Relaxed structures: F-43m CdS(110) on R-3c TeO3(11-20)

3 cells of CdS(110) on 2 of TeO3(11-20), with [1-1-2] along [2-201]; the film is strained by +4.9% and −3.8% in the plane and −1.1% along its normal. The learned potential PET-MAD placed the film on the substrate, for up to three pairs of terminations. DFT then relaxed up to 6 Å on each side of the interface, with the rest of the substrate held and the rest of the film rigid, and the same atoms of each slab alone.

The interface (33 Cd, 96 O, 33 S and 32 Te atoms), relaxed in r2SCAN+rVV10:
194
Lattice="0.579 7.096 0 -10.3623 0 0 0 0 56" pbc="T T F"
O -7.035 4.416 7.136
O -1.854 4.416 7.136
O -8.545 4.467 7.467
O -3.364 4.467 7.467
O -7.636 1.899 8.089
O -2.455 1.899 8.089
Te -7.199 7.064 8.792
Te -2.018 7.064 8.792
Te -7.462 3.609 8.873
Te -2.281 3.609 8.873
O -9.472 0.454 9.55
O -4.29 0.454 9.55
O -5.741 3.082 9.57
O -0.56 3.082 9.57
O -7.282 5.298 9.727
O -2.101 5.298 9.727
O -6.789 0.554 10.331
O -1.608 0.554 10.331
O -8.458 2.973 10.39
O -3.277 2.973 10.39
O -9.897 5.318 10.508
O -4.716 5.318 10.508
Te -9.781 7.089 11.24
Te -4.6 7.089 11.24
Te -4.891 3.552 11.253
Te 0.29 3.552 11.253
O -5.048 1.767 11.946
O 0.133 1.767 11.946
O -6.537 4.05 12.097
O -1.356 4.05 12.097
O -8.136 6.601 12.094
O -2.955 6.601 12.094
O -9.119 4.079 12.832
O -3.938 4.079 12.832
O -5.563 6.564 12.813
O -0.382 6.564 12.813
O -7.629 1.775 12.983
O -2.448 1.775 12.983
Te -7.772 0 13.711
Te -2.591 0 13.711
Te -7.482 3.548 13.711
Te -2.301 3.548 13.711
O -7.337 5.322 14.398
O -2.156 5.322 14.398
O -9.39 0.499 14.589
O -4.209 0.499 14.589
O -5.863 3.049 14.589
O -0.682 3.049 14.589
O -6.8 0.499 15.275
O -1.619 0.499 15.275
O -8.454 3.049 15.275
O -3.273 3.049 15.275
O -4.747 5.322 15.466
O 0.434 5.322 15.466
Te -5.181 0 16.153
Te 0 0 16.153
Te -4.892 3.548 16.153
Te 0.289 3.548 16.153
O -5.036 1.774 16.839
O 0.145 1.774 16.839
O -6.51 4.047 17.03
O -1.329 4.047 17.03
O -8.165 6.597 17.03
O -2.983 6.597 17.03
O -9.101 4.047 17.717
O -3.92 4.047 17.717
O -5.574 6.597 17.717
O -0.393 6.597 17.717
O -7.627 1.774 17.908
O -2.446 1.774 17.908
Te -7.772 0 18.594
Te -2.591 0 18.594
Te -7.482 3.548 18.594
Te -2.301 3.548 18.594
O -7.337 5.322 19.281
O -2.156 5.322 19.281
O -9.39 0.499 19.472
O -4.209 0.499 19.472
O -5.863 3.049 19.472
O -0.682 3.049 19.472
O -6.8 0.499 20.158
O -1.619 0.499 20.158
O -8.454 3.049 20.158
O -3.273 3.049 20.158
O -4.747 5.322 20.349
O 0.434 5.322 20.349
Te -5.181 0 21.036
Te 0 0 21.036
Te -4.892 3.548 21.036
Te 0.289 3.548 21.036
O -5.039 1.776 21.73
O 0.14 1.769 21.729
O -6.531 4.06 21.871
O -8.154 6.553 21.882
O -2.977 6.606 21.939
O -1.323 4.042 21.966
O -9.126 4.033 22.622
O -3.917 4.044 22.633
O -5.546 6.586 22.609
O -0.393 6.604 22.625
O -7.668 1.744 22.736
O -2.433 1.792 22.836
Te -7.486 3.51 23.435
Te -7.184 7.064 23.447
Te -2.585 0.021 23.517
Te -2.307 3.559 23.559
O -7.333 5.282 24.155
O -2.122 5.348 24.235
O -9.4 0.423 24.295
O -5.865 2.997 24.256
O -4.157 0.636 24.389
O -0.739 2.997 24.484
O -6.873 0.461 25.048
O -4.656 5.379 25.009
O -8.41 3.056 25.066
O -1.535 0.527 25.158
O 0.367 5.272 25.204
O -3.322 3.14 25.255
Te -5.159 3.692 25.941
Te -9.645 6.962 25.917
Te -4.597 7.031 25.898
Te -10 3.52 26.05
O -5.335 1.716 26.615
O -9.548 1.483 26.658
O -2.978 6.77 26.825
O -8.047 6.182 26.885
Cd -2.686 1.7 27.047
O -5.531 6.446 27.44
S -8.023 4.694 27.639
O -0.252 6.55 27.577
Cd -7.538 0.988 27.791
S -3.785 3.478 28.447
S -0.972 0.764 28.656
Cd -3.683 5.88 28.706
S -7.601 2.077 30.045
S -0.754 4.279 30.165
Cd -8.656 4.464 30.192
Cd -5.082 2.389 30.283
Cd -1.202 6.64 30.748
S -4.3 0.018 30.777
Cd -8.558 0.98 32.239
S -7.496 5.574 32.196
Cd -1.581 3.347 32.316
S -4.131 3.343 32.425
Cd -4.98 5.689 32.428
S -0.724 0.968 32.499
S -7.697 2.094 34.395
Cd -5.15 2.159 34.395
Cd -8.411 4.524 34.395
S -0.596 4.459 34.395
S -3.857 6.824 34.395
Cd -1.31 6.89 34.395
S -0.885 0.911 36.443
Cd -8.701 0.976 36.444
S -4.146 3.276 36.443
Cd -1.599 3.342 36.444
S -7.407 5.642 36.443
Cd -4.861 5.707 36.444
S -7.697 2.094 38.492
Cd -5.15 2.159 38.492
Cd -8.411 4.524 38.492
S -0.596 4.459 38.492
S -3.857 6.824 38.492
Cd -1.31 6.89 38.492
S -0.885 0.911 40.541
Cd -8.701 0.976 40.541
S -4.146 3.276 40.541
Cd -1.599 3.342 40.541
S -7.407 5.642 40.541
Cd -4.861 5.707 40.541
S -7.697 2.094 42.589
Cd -5.15 2.159 42.589
Cd -8.411 4.524 42.589
S -0.596 4.459 42.589
S -3.857 6.824 42.589
Cd -1.31 6.89 42.589
Cd -8.752 0.954 44.57
Cd -1.651 3.319 44.57
Cd -4.912 5.684 44.57
S -0.93 0.889 44.67
S -4.191 3.254 44.67
S -7.452 5.619 44.67
S -7.725 2.083 46.617
S -0.623 4.448 46.617
S -3.885 6.813 46.617
Cd -5.175 2.134 46.796
Cd -8.436 4.499 46.796
Cd -1.335 6.865 46.796
Cd -9.036 0.677 48.181
Cd -1.935 3.042 48.181
Cd -5.196 5.408 48.181
S -1.015 0.863 48.857
S -4.276 3.228 48.857
S -7.537 5.594 48.857

The strained slab of F-43m CdS(110) alone (33 Cd and 33 S atoms), relaxed in r2SCAN+rVV10:
66
Lattice="0.579 7.096 0 -10.3623 0 0 0 0 34.56" pbc="T T F"
S -1.018 0.834 6.916
S -4.279 3.199 6.916
S -7.54 5.564 6.916
Cd -9.039 0.646 7.591
Cd -1.938 3.011 7.591
Cd -5.199 5.377 7.591
Cd -5.183 2.109 8.977
Cd -8.444 4.474 8.977
Cd -1.343 6.84 8.977
S -7.732 2.057 9.157
S -0.631 4.422 9.157
S -3.892 6.787 9.157
S -0.934 0.86 11.105
S -4.195 3.225 11.105
S -7.456 5.59 11.105
Cd -8.758 0.922 11.2
Cd -1.656 3.288 11.2
Cd -4.917 5.653 11.2
S -7.702 2.061 13.182
Cd -5.155 2.126 13.182
S -0.601 4.426 13.182
Cd -8.416 4.491 13.182
S -3.862 6.792 13.182
Cd -1.315 6.857 13.182
Cd -8.706 0.944 15.231
S -0.89 0.878 15.231
S -4.151 3.244 15.231
Cd -1.604 3.309 15.231
S -7.412 5.609 15.231
Cd -4.865 5.674 15.231
S -7.702 2.061 17.279
Cd -5.155 2.126 17.279
S -0.601 4.426 17.279
Cd -8.416 4.491 17.279
S -3.862 6.792 17.279
Cd -1.315 6.857 17.279
Cd -8.706 0.944 19.328
S -0.89 0.878 19.328
S -4.151 3.244 19.328
Cd -1.604 3.309 19.328
S -7.412 5.609 19.328
Cd -4.865 5.674 19.328
S -7.702 2.061 21.377
Cd -5.155 2.126 21.377
S -0.601 4.426 21.377
Cd -8.416 4.491 21.377
S -3.862 6.792 21.377
Cd -1.315 6.857 21.377
Cd -8.757 0.921 23.357
Cd -1.656 3.286 23.357
Cd -4.917 5.652 23.357
S -0.935 0.856 23.457
S -4.196 3.221 23.457
S -7.457 5.587 23.457
S -7.73 2.05 25.404
S -0.628 4.415 25.404
S -3.89 6.78 25.404
Cd -5.18 2.101 25.583
Cd -8.441 4.466 25.583
Cd -1.34 6.832 25.583
Cd -9.041 0.644 26.969
Cd -1.94 3.01 26.969
Cd -5.201 5.375 26.969
S -1.02 0.83 27.644
S -4.281 3.196 27.644
S -7.543 5.561 27.644

The interface (33 Cd, 96 O, 33 S and 32 Te atoms), relaxed in r2SCAN+rVV10:
194
Lattice="0.579 7.096 0 -10.3623 0 0 0 0 56" pbc="T T F"
O -8.344 4.257 7.017
O -3.162 4.257 7.017
O -6.312 6.38 7.03
O -1.131 6.38 7.03
O -7.629 1.771 7.752
O -2.448 1.771 7.752
Te -7.554 3.589 8.475
Te -2.373 3.589 8.475
Te -7.122 7.051 8.476
Te -1.941 7.051 8.476
O -9.447 0.445 9.18
O -4.266 0.445 9.18
O -5.807 3.103 9.178
O -0.626 3.103 9.178
O -7.344 5.32 9.362
O -2.162 5.32 9.362
O -6.762 0.578 10.017
O -1.581 0.578 10.017
O -8.492 2.97 10.018
O -3.311 2.97 10.018
O -4.752 5.321 10.137
O 0.429 5.321 10.137
Te -4.92 3.556 10.873
Te 0.261 3.556 10.873
Te -9.757 7.085 10.871
Te -4.576 7.085 10.871
O -5.038 1.774 11.575
O 0.143 1.774 11.575
O -6.556 4.053 11.726
O -1.375 4.053 11.726
O -8.121 6.593 11.727
O -2.94 6.593 11.727
O -9.123 4.075 12.45
O -3.942 4.075 12.45
O -5.55 6.572 12.453
O -0.369 6.572 12.453
O -7.626 1.774 12.617
O -2.445 1.774 12.617
Te -7.772 0 13.343
Te -2.591 0 13.343
Te -7.482 3.548 13.343
Te -2.301 3.548 13.343
O -7.337 5.322 14.029
O -2.156 5.322 14.029
O -9.39 0.499 14.22
O -4.209 0.499 14.22
O -5.863 3.049 14.22
O -0.682 3.049 14.22
O -6.8 0.499 14.907
O -1.619 0.499 14.907
O -8.454 3.049 14.907
O -3.273 3.049 14.907
O -4.747 5.322 15.098
O 0.434 5.322 15.098
Te -5.181 0 15.784
Te 0 0 15.784
Te -4.892 3.548 15.784
Te 0.289 3.548 15.784
O -5.036 1.774 16.471
O 0.145 1.774 16.471
O -6.51 4.047 16.662
O -1.329 4.047 16.662
O -8.165 6.597 16.662
O -2.983 6.597 16.662
O -9.101 4.047 17.348
O -3.92 4.047 17.348
O -5.574 6.597 17.348
O -0.393 6.597 17.348
O -7.627 1.774 17.539
O -2.446 1.774 17.539
Te -7.772 0 18.226
Te -2.591 0 18.226
Te -7.482 3.548 18.226
Te -2.301 3.548 18.226
O -7.337 5.322 18.912
O -2.156 5.322 18.912
O -9.39 0.499 19.103
O -4.209 0.499 19.103
O -5.863 3.049 19.103
O -0.682 3.049 19.103
O -6.8 0.499 19.79
O -1.619 0.499 19.79
O -8.454 3.049 19.79
O -3.273 3.049 19.79
O -4.747 5.322 19.981
O 0.434 5.322 19.981
Te -5.181 0 20.667
Te 0 0 20.667
Te -4.892 3.548 20.667
Te 0.289 3.548 20.667
O -10.214 1.779 21.361
O -5.04 1.767 21.365
O -1.337 4.062 21.512
O -2.98 6.567 21.527
O -6.509 4.032 21.602
O -8.164 6.608 21.599
O -3.916 4.014 22.244
O -9.121 4.068 22.252
O -5.555 6.602 22.253
O -0.373 6.614 22.262
O -2.43 1.754 22.394
O -7.668 1.779 22.487
Te -2.262 3.534 23.091
Te -2.035 7.084 23.092
Te -7.535 3.554 23.173
Te -7.152 7.093 23.173
O -2.099 5.31 23.781
O -0.629 3.006 23.939
O -7.334 5.319 23.868
O -4.192 0.504 24.011
O -9.342 0.53 24.1
O -5.983 2.974 24.109
O -4.631 5.274 24.63
O -1.716 0.474 24.745
O -3.189 3.009 24.661
O -6.808 0.417 24.799
O -9.91 5.312 24.801
O -8.47 3.123 24.851
Te -4.816 3.614 25.46
Te 0.504 7.062 25.514
Te 0.14 3.572 25.609
Te -4.495 7.092 25.651
O -4.82 1.905 26.224
O 0.02 1.728 26.271
O -1.443 4.069 26.374
O -5.296 4.337 27.062
O -9.221 6.487 27.117
O -2.348 6.825 27.071
S -9.321 3.617 28.144
S -6.566 0.877 28.363
Cd -9.015 1.088 28.429
Cd -1.523 3.728 28.524
S -2.591 6.073 28.451
Cd -5.111 5.712 28.787
Cd -5.475 2.157 30.156
S -2.898 2.571 30.274
Cd -8.679 4.834 30.365
S -10.041 0.099 30.506
Cd -2.19 0.168 30.458
S -6.207 4.528 30.639
S -6.378 1.198 32.413
Cd -1.897 3.519 32.429
S -9.712 3.602 32.371
S -2.588 5.965 32.414
Cd -8.9 1.199 32.492
Cd -5.117 5.885 32.486
S -9.993 0.027 34.471
Cd -5.439 2.328 34.471
S -2.892 2.393 34.471
Cd -8.7 4.693 34.471
S -6.153 4.758 34.471
Cd -1.599 7.058 34.471
Cd -8.99 1.145 36.52
S -6.443 1.21 36.52
Cd -1.888 3.51 36.52
S -9.704 3.575 36.52
Cd -5.149 5.876 36.52
S -2.603 5.941 36.52
S -9.993 0.027 38.569
Cd -5.439 2.328 38.569
S -2.892 2.393 38.569
Cd -8.7 4.693 38.569
S -6.153 4.758 38.569
Cd -1.599 7.058 38.569
Cd -8.99 1.145 40.617
S -6.443 1.21 40.617
Cd -1.888 3.51 40.617
S -9.704 3.575 40.617
Cd -5.149 5.876 40.617
S -2.603 5.941 40.617
S -9.993 0.027 42.666
Cd -5.439 2.328 42.666
S -2.892 2.393 42.666
Cd -8.7 4.693 42.666
S -6.153 4.758 42.666
Cd -1.599 7.058 42.666
Cd -8.938 1.167 44.646
Cd -1.837 3.533 44.646
Cd -5.098 5.898 44.646
S -6.398 1.233 44.747
S -9.659 3.598 44.747
S -2.558 5.963 44.747
S -9.966 0.039 46.693
S -2.864 2.404 46.693
S -6.126 4.769 46.693
Cd -5.414 2.353 46.873
Cd -8.675 4.718 46.873
Cd -1.574 7.083 46.873
Cd -8.654 1.444 48.258
Cd -1.553 3.809 48.258
Cd -4.814 6.175 48.258
S -6.313 1.258 48.933
S -9.574 3.623 48.933
S -2.473 5.989 48.933
